Relaxed structures from a DFT study of randomly placed Co vacancies in CoSi2 (Fm-3m); 5.8 per 100 lattice sites, or 17% of the Co sites

They can include metastable forms, forms that only their symmetry keeps from distorting, and reference structures, such as a clean host or a free molecule. Many lattices were held, and may come from another functional. Learned potentials proposed many of the starting structures, and made any amorphous part.

A periodic cell (57 Co and 138 Si atoms), relaxed in PBEsol with the lattice free:
195
Lattice="5.2834 -7.9214 7.9294 -10.5327 -7.9065 -2.6511 7.8972 -7.9208 -10.5531" pbc="T T T"
Si -1.357 -14.495 -11.86
Co -0.037 -15.782 -10.513
Co 2.686 -13.275 -10.503
Co 7.786 -7.921 -10.453
Si -4.088 -14.41 -9.362
Si 1.311 -17.117 -9.25
Si -1.384 -14.44 -9.265
Si 3.985 -11.847 -9.28
Si 6.425 -9.284 -9.259
Si -1.404 -17.096 -9.213
Si 3.958 -14.659 -9.236
Si 1.34 -14.542 -9.192
Si -1.292 -11.975 -9.233
Si 1.32 -11.91 -9.201
Si 4.058 -9.214 -9.201
Co 5.238 -13.259 -7.994
Co -0.007 -18.354 -7.882
Co -2.817 -15.617 -7.883
Co -2.654 -10.711 -7.918
Co 2.701 -10.532 -7.945
Co 7.797 -10.486 -7.921
Co 0.024 -13.302 -7.805
Si -6.601 -11.849 -6.654
Si 1.295 -19.782 -6.607
Si -1.376 -17.076 -6.609
Si 3.976 -17.128 -6.609
Si 1.343 -17.039 -6.628
Si 1.392 -14.67 -6.629
Si 3.981 -14.538 -6.603
Si 6.637 -14.515 -6.613
Si -3.96 -11.996 -6.61
Si -1.29 -11.911 -6.569
Si 1.35 -11.854 -6.599
Si 3.957 -11.917 -6.586
Si 6.577 -11.92 -6.597
Si 9.214 -11.816 -6.599
Si -1.332 -9.27 -6.625
Si -3.949 -9.24 -6.64
Si 1.322 -9.244 -6.577
Si 3.968 -9.229 -6.608
Si 6.537 -9.191 -6.571
Si 4.03 -6.627 -6.61
Si -1.302 -14.557 -6.474
Si -4.083 -14.385 -6.456
Co 2.598 -18.378 -5.325
Co 5.3 -15.824 -5.281
Co 2.604 -13.284 -5.302
Co 7.942 -13.192 -5.277
Co -5.196 -10.646 -5.301
Co 5.257 -10.556 -5.28
Co -2.637 -7.944 -5.259
Co -0.015 -10.578 -5.238
Co 2.721 -7.9 -5.245
Si -3.991 -14.541 -4.082
Si -1.258 -14.543 -4.085
Si 1.407 -19.8 -3.952
Si 3.884 -19.783 -3.971
Si -1.196 -17.171 -3.981
Si 1.259 -17.125 -3.967
Si 9.247 -14.502 -3.954
Si 11.861 -14.506 -3.98
Si -6.613 -11.865 -3.963
Si -1.454 -11.853 -3.997
Si 1.385 -11.867 -3.956
Si 3.955 -11.927 -3.972
Si 6.614 -11.871 -3.97
Si -3.958 -9.251 -3.973
Si -6.577 -9.238 -3.992
Si -1.329 -9.241 -3.969
Si 6.545 -9.231 -3.954
Si -3.956 -6.552 -3.968
Si 1.268 -6.628 -3.954
Si 6.622 -19.85 -3.933
Si 3.992 -17.155 -3.939
Si 6.582 -17.178 -3.928
Si 9.255 -17.203 -3.948
Si 1.296 -14.527 -3.938
Si 3.991 -14.519 -3.92
Si 6.641 -14.537 -3.927
Si 9.238 -11.871 -3.921
Si -3.819 -11.773 -3.88
Si -9.236 -9.192 -3.939
Si 1.339 -9.236 -3.946
Si 3.981 -9.24 -3.919
Si -1.315 -6.584 -3.95
Si 4.057 -6.619 -3.937
Si 1.304 -3.948 -3.934
Si 1.346 -22.389 -3.819
Co -2.633 -15.824 -2.812
Co -5.186 -13.177 -2.718
Co -0.093 -13.142 -2.721
Co 2.684 -5.329 -2.697
Co 0.046 -18.555 -2.6
Co 5.24 -18.567 -2.621
Co 7.985 -15.901 -2.597
Co 2.602 -15.849 -2.643
Co 5.318 -13.177 -2.597
Co -7.907 -10.542 -2.648
Co 2.705 -10.54 -2.57
Co 7.864 -10.48 -2.595
Co -5.218 -7.94 -2.628
Co -2.619 -5.256 -2.567
Co 10.581 -13.231 -2.549
Co -0.084 -8.012 -2.537
Si -1.312 -17.139 -1.359
Si -1.32 -14.538 -1.353
Si -3.831 -9.255 -1.412
Si 4.093 -9.193 -1.352
Si 1.318 -19.914 -1.314
Si 1.344 -17.196 -1.283
Si 3.932 -17.189 -1.306
Si 6.569 -17.199 -1.322
Si -3.892 -14.491 -1.338
Si 1.294 -14.488 -1.341
Si 3.947 -14.532 -1.313
Si 6.616 -14.547 -1.301
Si 9.221 -14.534 -1.285
Si 1.291 -11.868 -1.338
Si 3.999 -11.889 -1.28
Si 6.624 -11.898 -1.256
Si 9.209 -11.874 -1.322
Si -6.553 -11.839 -1.327
Si -3.972 -11.838 -1.338
Si -1.23 -11.738 -1.317
Si -1.422 -9.337 -1.255
Si 1.317 -9.267 -1.286
Si 6.447 -9.303 -1.259
Si -9.208 -9.22 -1.32
Si -6.626 -9.203 -1.323
Si -6.591 -6.59 -1.345
Si -3.922 -6.625 -1.315
Si -1.331 -6.601 -1.28
Si 1.331 -6.594 -1.323
Si 3.961 -6.596 -1.32
Si 1.345 -3.973 -1.35
Si -3.936 -3.928 -1.256
Si -1.322 -3.912 -1.279
Co -2.567 -13.079 -0.084
Co 5.268 -15.863 0.009
Co 0 -15.832 -0.016
Co 2.603 -13.153 -0.005
Co -5.182 -10.437 -0.01
Co 2.707 -7.963 -0.024
Co -0.002 -5.263 -0.007
Co 7.962 -13.216 0.073
Si -1.24 -9.247 1.155
Si -1.299 -17.156 1.344
Si -3.905 -14.467 1.282
Si -1.322 -14.489 1.305
Si 1.326 -14.53 1.337
Si 3.935 -14.521 1.32
Si -3.934 -11.856 1.317
Si -1.275 -11.851 1.321
Si 1.265 -11.855 1.3
Si 4.011 -11.854 1.27
Si -6.57 -11.81 1.313
Si 6.572 -11.85 1.291
Si 1.326 -9.276 1.264
Si 4.005 -9.262 1.319
Si 6.616 -9.234 1.286
Si -1.301 -6.628 1.271
Si 1.371 -6.574 1.305
Si 3.983 -6.554 1.317
Si -1.327 -3.954 1.306
Si 1.306 -3.936 1.349
Si 6.595 -14.553 1.352
Si 9.259 -11.904 1.424
Si -4.03 -9.099 1.415
Co -2.586 -10.441 2.546
Co 0.004 -7.953 2.546
Co -2.623 -15.81 2.649
Co -5.248 -13.16 2.621
Co -0.009 -13.169 2.647
Co 5.278 -13.18 2.623
Co 2.644 -10.577 2.579
Co 7.878 -10.535 2.627
Co 5.313 -7.917 2.599
Co 2.658 -5.244 2.653
Si -3.919 -11.816 3.927
Si 1.329 -9.241 3.937
Si 3.971 -9.236 3.931
Si 1.341 -6.621 3.94
Si -3.985 -14.526 3.97
Si -1.304 -14.509 3.988
Si 1.356 -11.891 3.973
Si 3.954 -11.875 3.966
Si -1.342 -11.85 3.969
Si -1.25 -9.239 3.987
Si 6.588 -9.226 3.992
Si 3.97 -6.599 3.963
Co -2.683 -13.182 5.3
Co 0.038 -10.586 5.312
Co 5.254 -10.544 5.318
Co 2.649 -7.955 5.29
Si 3.943 -9.251 6.632

A periodic cell (57 Co and 138 Si atoms), relaxed in PBEsol with the lattice free:
195
Lattice="7.925 7.9305 -5.2814 -10.5446 7.913 -2.6338 -0.0024 7.9097 13.1688" pbc="T T T"
Si -3.922 14.511 -6.615
Si -1.345 14.555 -6.583
Co -0.006 10.58 -5.353
Co -2.64 13.171 -5.314
Si 6.623 9.223 -4.074
Si 3.953 6.562 -3.963
Si -1.3 9.257 -3.987
Si 1.315 9.265 -3.968
Si 3.966 9.283 -3.981
Si -1.314 11.872 -3.959
Si 1.349 11.891 -4.012
Si -3.966 14.507 -3.958
Si 1.357 14.499 -3.952
Si -3.917 9.241 -3.949
Si -6.591 11.86 -3.941
Si -3.943 11.869 -3.923
Si 4.069 11.897 -3.93
Si -1.305 14.478 -3.939
Co 5.32 7.957 -2.733
Co -7.949 10.482 -2.662
Co 2.695 10.606 -2.66
Co 2.633 5.274 -2.63
Co -5.251 7.9 -2.641
Co -0.026 7.987 -2.57
Co -2.603 10.528 -2.568
Co -5.297 13.203 -2.621
Co 0.036 13.158 -2.62
Co -2.633 15.824 -2.625
Si 1.327 14.543 -1.358
Si -3.912 3.915 -1.329
Si -1.316 3.944 -1.318
Si 1.301 3.99 -1.306
Si -6.56 6.572 -1.298
Si -3.882 6.647 -1.308
Si -1.342 6.62 -1.339
Si 1.316 6.585 -1.324
Si 3.96 6.64 -1.334
Si -9.241 9.179 -1.308
Si -6.585 9.227 -1.305
Si -3.944 9.206 -1.299
Si 3.995 9.241 -1.327
Si 6.594 9.24 -1.312
Si 1.353 9.319 -1.34
Si -6.634 11.877 -1.3
Si -3.955 11.906 -1.302
Si -1.278 11.87 -1.322
Si 1.344 11.856 -1.304
Si 3.964 11.968 -1.317
Si -3.94 14.5 -1.285
Si -1.292 14.529 -1.315
Si -1.304 17.137 -1.29
Si -3.967 17.157 -1.315
Si -1.294 9.28 -1.208
Co -5.142 5.269 0.004
Co -0.087 5.308 0.046
Co -7.909 7.881 0.013
Co 2.589 7.966 0.017
Co -5.268 10.545 -0.001
Co 5.302 10.632 -0.021
Co -5.306 15.836 0.028
Co -2.643 18.547 -0.029
Co -2.542 13.156 0.053
Co 2.566 13.234 0.089
Co 0.053 15.806 0.086
Si -1.187 9.119 1.187
Si -1.415 3.941 1.306
Si 1.324 3.954 1.295
Si -3.915 6.632 1.315
Si 1.307 6.598 1.294
Si 3.931 6.599 1.315
Si -1.338 6.737 1.283
Si -9.249 9.225 1.313
Si -6.615 9.241 1.334
Si -3.953 9.234 1.284
Si 1.209 9.235 1.286
Si 3.98 9.276 1.293
Si -9.294 11.831 1.313
Si -6.599 11.864 1.311
Si -3.935 11.852 1.325
Si -1.171 11.931 1.348
Si 1.22 11.866 1.296
Si 3.933 11.861 1.334
Si 6.603 11.941 1.298
Si -6.571 14.495 1.336
Si -3.935 14.511 1.315
Si 3.966 14.659 1.254
Si -3.936 17.177 1.292
Si -1.332 17.205 1.298
Si 1.345 17.184 1.346
Si -1.286 19.83 1.305
Si -1.307 14.521 1.375
Si 1.334 14.547 1.465
Co -2.451 10.459 2.514
Co -0.057 2.612 2.552
Co -5.223 7.935 2.641
Co 2.516 10.534 2.605
Co -5.256 13.168 2.637
Co 5.233 13.316 2.565
Co 0.014 18.492 2.646
Co 2.532 5.34 2.715
Co -2.525 5.44 2.733
Co -7.963 10.578 2.652
Co -2.63 15.871 2.668
Co -2.585 21.174 2.67
Si 1.313 14.482 3.827
Si -3.885 9.238 3.932
Si 3.935 9.26 3.943
Si -3.921 11.809 3.907
Si -9.262 11.914 3.942
Si -1.256 11.866 3.917
Si 1.261 11.878 3.95
Si 3.957 11.887 3.893
Si 6.57 11.947 3.941
Si -1.3 14.436 3.888
Si -6.585 14.546 3.885
Si -6.645 17.125 3.865
Si 1.399 17.159 3.894
Si -3.915 19.775 3.921
Si -1.266 3.969 3.963
Si -3.983 6.605 4.02
Si 1.25 6.687 4.023
Si -1.42 9.077 4.039
Si 1.419 9.091 3.994
Si -6.627 9.228 3.951
Si -6.555 11.837 3.972
Si -3.962 14.506 3.962
Si 6.6 14.542 3.952
Si 3.976 14.579 3.986
Si -3.93 17.206 3.974
Si -1.368 17.243 3.987
Si -1.342 19.754 3.978
Si -1.199 6.691 4.062
Co 0.042 15.803 5.131
Co 0.004 10.428 5.196
Co -2.594 13.14 5.214
Co -7.901 13.243 5.222
Co 2.6 13.218 5.187
Co -0.056 21.199 5.217
Co -5.211 10.464 5.287
Co 5.265 10.569 5.255
Co -5.319 15.876 5.253
Co 5.306 15.884 5.343
Co 2.651 18.488 5.256
Si 1.352 6.555 6.446
Si -1.304 6.554 6.471
Si -6.583 11.865 6.543
Si -3.935 14.491 6.532
Si 1.324 17.131 6.549
Si -3.915 17.193 6.511
Si -1.292 17.151 6.493
Si -1.328 19.78 6.514
Si 1.337 19.855 6.549
Si -3.941 9.105 6.567
Si -1.339 9.206 6.577
Si 1.357 9.223 6.561
Si -1.314 11.815 6.588
Si 1.31 11.847 6.566
Si -3.945 11.886 6.58
Si 3.923 11.897 6.573
Si -9.18 14.538 6.606
Si -6.614 14.546 6.591
Si -1.286 14.489 6.552
Si 1.314 14.514 6.588
Si 3.949 14.476 6.585
Si 6.618 14.548 6.617
Si 3.983 17.237 6.633
Si -3.935 19.727 6.555
Si -6.636 17.126 6.654
Co 0.033 7.842 7.796
Co -2.614 15.864 7.818
Co -2.689 10.454 7.888
Co 2.634 10.508 7.905
Co -5.299 13.227 7.862
Co 0.006 13.163 7.905
Co 5.33 13.16 7.877
Co 2.658 15.849 7.892
Co -5.252 18.446 7.894
Si -4.013 9.178 9.225
Si -1.296 9.191 9.199
Si 1.313 9.184 9.218
Si -1.313 11.815 9.208
Si 1.305 11.841 9.24
Si -6.588 11.907 9.229
Si -3.963 11.888 9.18
Si 3.956 11.879 9.21
Si -6.593 14.53 9.193
Si -3.917 14.498 9.171
Si -1.304 14.528 9.191
Si 1.31 14.536 9.225
Si -9.222 14.653 9.201
Si -6.577 17.117 9.189
Co -2.614 13.169 10.531
Co 0.001 10.44 10.616
Si 1.364 9.104 11.833
Si -1.377 9.27 11.997

A periodic cell (57 Co and 138 Si atoms), relaxed in PBEsol with the lattice free:
195
Lattice="10.5453 -2.6434 7.8845 2.642 13.2309 -0.0029 -5.2857 2.6437 13.1585" pbc="T T T"
Si 1.221 1.445 1.213
Si 3.968 11.868 1.231
Si 1.325 3.859 1.348
Si 1.321 6.634 1.336
Si 1.322 9.246 1.304
Co 2.513 0.104 2.497
Co 2.593 5.223 2.633
Co 2.651 10.616 2.581
Si 3.941 1.307 3.93
Si -1.276 1.353 3.941
Si 1.3 6.64 3.929
Si 6.618 6.597 3.912
Si 1.334 9.261 3.917
Si 3.949 9.268 3.938
Si 3.972 11.917 3.95
Si 6.544 11.951 3.919
Si 1.273 1.342 3.953
Si 1.267 3.96 3.975
Si 3.995 3.965 3.97
Si 3.943 6.599 3.952
Si 6.598 9.263 3.959
Si 1.336 11.861 3.999
Co 2.607 2.633 5.248
Co 5.264 0.004 5.273
Co -0.026 5.316 5.282
Co 5.31 5.31 5.291
Co 2.627 7.95 5.293
Co 7.91 7.916 5.275
Co -0.022 10.525 5.3
Co 5.264 10.586 5.287
Co 2.632 13.24 5.277
Si 6.565 -1.335 6.612
Si -1.344 1.319 6.604
Si 1.318 1.32 6.611
Si 3.937 1.326 6.608
Si 6.619 1.309 6.582
Si 9.226 1.307 6.576
Si -1.315 3.967 6.624
Si 1.3 3.959 6.61
Si 3.913 3.984 6.552
Si 6.632 3.98 6.551
Si 1.298 6.633 6.592
Si 3.986 6.633 6.601
Si 6.617 6.609 6.596
Si 9.211 6.561 6.563
Si -1.304 6.688 6.593
Si 1.322 9.25 6.609
Si 3.985 9.239 6.638
Si 6.587 9.249 6.592
Si 9.197 9.294 6.563
Si 1.318 11.897 6.591
Si 3.929 11.895 6.602
Si 6.598 11.906 6.606
Si 9.216 3.965 6.672
Co 7.981 -0.045 7.938
Co 10.595 2.561 7.937
Co 5.305 2.719 7.889
Co 2.611 5.327 7.918
Co 10.479 7.914 7.89
Co 2.593 -0.032 7.983
Co -0.026 2.626 7.967
Co 7.879 10.549 7.999
Co 2.608 10.583 8.026
Co 0.012 13.199 7.98
Co 5.393 7.858 8.069
Si 6.616 4.084 9.138
Si 1.153 9.197 9.135
Si 11.892 9.255 9.119
Si 6.605 -1.314 9.237
Si 9.348 -1.346 9.199
Si 3.983 1.347 9.191
Si 6.585 1.305 9.184
Si -1.382 3.993 9.214
Si 1.309 3.978 9.243
Si 3.95 4.003 9.195
Si 9.225 3.955 9.158
Si -1.291 6.631 9.151
Si 1.234 6.635 9.161
Si 9.132 6.637 9.18
Si -1.201 9.314 9.235
Si -1.37 11.913 9.246
Si -1.334 1.337 9.275
Si 9.221 1.326 9.279
Si 1.319 1.353 9.262
Si 6.728 6.482 9.286
Si 3.942 6.582 9.261
Si 9.234 9.237 9.273
Si 4.014 9.273 9.251
Si 1.294 11.918 9.319
Si 3.986 11.871 9.321
Si 6.588 11.912 9.262
Si 6.551 9.336 9.351
Co 7.826 2.726 10.499
Co 10.452 5.341 10.485
Co -2.562 7.992 10.451
Co 2.536 7.987 10.465
Co 10.661 10.586 10.491
Co 5.269 0.023 10.57
Co -2.673 2.662 10.611
Co 2.703 2.679 10.561
Co -0.05 5.319 10.553
Si 3.937 6.641 11.738
Si 6.648 6.652 11.687
Si 6.596 9.297 11.715
Si 1.258 11.893 11.693
Si 3.987 11.885 11.711
Si 1.276 1.332 11.791
Si 9.253 1.343 11.766
Si 6.465 3.931 11.841
Si 4.082 3.995 11.78
Si -3.872 6.641 11.846
Si 1.234 9.246 11.825
Si 9.28 9.221 11.789
Si -1.296 9.304 11.833
Si 3.947 9.274 11.77
Si -1.333 11.851 11.795
Si 6.574 11.877 11.804
Si 9.284 11.891 11.819
Si 1.386 14.505 11.79
Si 4 1.37 11.912
Si 6.571 1.364 11.867
Si -1.351 4.013 11.889
Si 1.335 3.997 11.851
Si 9.188 3.996 11.851
Si -1.42 6.564 11.906
Si 1.345 6.592 11.863
Si 9.166 6.626 11.861
Si -1.408 14.597 11.892
Si -3.984 3.942 11.955
Co 5.319 7.945 13.003
Co 2.6 10.634 13.002
Co 7.949 0.031 13.108
Co -0.007 2.646 13.129
Co 2.802 5.26 13.136
Co 7.742 5.269 13.149
Co -0.04 7.9 13.149
Co 7.922 10.533 13.06
Co -2.64 10.575 13.144
Co 0.021 13.191 13.056
Co 5.212 13.201 13.065
Si 3.935 1.316 14.387
Si 6.611 1.337 14.415
Si 6.45 3.943 14.45
Si -1.313 3.985 14.426
Si 1.346 3.966 14.442
Si 1.351 6.587 14.434
Si 1.327 9.262 14.437
Si 3.939 9.276 14.38
Si 6.586 11.895 14.418
Si 9.254 11.874 14.438
Si 1.324 1.329 14.485
Si 4.069 3.975 14.495
Si 9.216 6.538 14.474
Si -1.344 6.597 14.465
Si 4.036 6.641 14.459
Si 6.529 6.643 14.494
Si -1.347 9.238 14.502
Si 6.615 9.245 14.45
Si 9.219 9.267 14.482
Si -1.303 11.897 14.464
Si 1.315 11.903 14.463
Si 3.917 11.91 14.453
Si 1.292 14.556 14.462
Co 5.277 0.037 15.692
Co 7.85 2.73 15.743
Co -0.013 5.276 15.74
Co 2.672 7.919 15.726
Co 5.261 10.568 15.727
Co 2.721 2.686 15.755
Co 7.927 7.877 15.824
Co 0.001 10.565 15.787
Co 2.614 13.257 15.795
Si 3.966 6.563 17.019
Si 6.578 11.919 17.038
Si 1.338 1.344 17.096
Si 3.967 1.319 17.107
Si 6.599 1.313 17.082
Si 1.313 3.965 17.096
Si 3.998 3.985 17.126
Si 6.552 4.032 17.092
Si 1.303 6.616 17.074
Si 6.514 6.574 17.061
Si 3.947 9.271 17.076
Si 6.554 9.265 17.098
Si 3.945 11.901 17.091
Si 9.189 11.943 17.088
Co 2.662 5.314 18.415
Co 5.219 7.864 18.409
Co 7.873 10.613 18.439
Co 5.284 13.23 18.43
Co 5.347 2.646 18.463
Si 3.957 1.312 19.71
Si 6.587 6.582 19.733
Si 6.538 9.242 19.718
Si 6.565 11.918 19.766
